Relaxed structures: AgAlO2

Hydrostatic pressure was applied to AgAlO2. The atoms and the lattice relaxed at each pressure.

AgAlO2 (R-3m), relaxed in vdW-DF (SIESTA):
{"group": "R-3m", "cell": {"a": 2.956, "c": 18.865}, "sites": [["Ag", "3a", 0, 0, 0], ["Al", "3b", 0, 0, 0.5], ["O", "6c", 0, 0, 0.1154]]}

AgAlO2 (R-3m), at 3 GPa, relaxed in r2SCAN+rVV10 (VASP):
{"group": "R-3m", "cell": {"a": 2.852, "c": 18.269}, "sites": [["Ag", "3a", 0, 0, 0], ["Al", "3b", 0, 0, 0.5], ["O", "6c", 0, 0, 0.1145]]}

AgAlO2 (R-3m), at 3 GPa, relaxed in vdW-DF (SIESTA):
{"group": "R-3m", "cell": {"a": 2.933, "c": 18.767}, "sites": [["Ag", "3a", 0, 0, 0], ["Al", "3b", 0, 0, 0.5], ["O", "6c", 0, 0, 0.1152]]}

AgAlO2 (R-3m), at 6 GPa, relaxed in r2SCAN+rVV10 (VASP):
{"group": "R-3m", "cell": {"a": 2.836, "c": 18.204}, "sites": [["Ag", "3a", 0, 0, 0], ["Al", "3b", 0, 0, 0.5], ["O", "6c", 0, 0, 0.1143]]}

AgAlO2 (R-3m), at 6 GPa, relaxed in vdW-DF (SIESTA):
{"group": "R-3m", "cell": {"a": 2.911, "c": 18.677}, "sites": [["Ag", "3a", 0, 0, 0], ["Al", "3b", 0, 0, 0.5], ["O", "6c", 0, 0, 0.115]]}

AgAlO2 (R-3m), at 12 GPa, relaxed in r2SCAN (VASP):
{"group": "R-3m", "cell": {"a": 2.813, "c": 18.12}, "sites": [["Ag", "3a", 0, 0, 0], ["Al", "3b", 0, 0, 0.5], ["O", "6c", 0, 0, 0.1142]]}

AgAlO2 (R-3m), at 12 GPa, relaxed in PBEsol (VASP):
{"group": "R-3m", "cell": {"a": 2.813, "c": 18.023}, "sites": [["Ag", "3a", 0, 0, 0], ["Al", "3b", 0, 0, 0.5], ["O", "6c", 0, 0, 0.1137]]}

AgAlO2 (R-3m), at 12 GPa, relaxed in LDA (Quantum ESPRESSO):
{"group": "R-3m", "cell": {"a": 2.789, "c": 17.91}, "sites": [["Ag", "3a", 0, 0, 0], ["Al", "3b", 0, 0, 0.5], ["O", "6c", 0, 0, 0.1136]]}

AgAlO2 (R-3m), at 12 GPa, relaxed in r2SCAN+rVV10 (VASP):
{"group": "R-3m", "cell": {"a": 2.805, "c": 18.088}, "sites": [["Ag", "3a", 0, 0, 0], ["Al", "3b", 0, 0, 0.5], ["O", "6c", 0, 0, 0.1141]]}

AgAlO2 (R-3m), at 12 GPa, relaxed in vdW-DF (SIESTA):
{"group": "R-3m", "cell": {"a": 2.873, "c": 18.516}, "sites": [["Ag", "3a", 0, 0, 0], ["Al", "3b", 0, 0, 0.5], ["O", "6c", 0, 0, 0.1146]]}
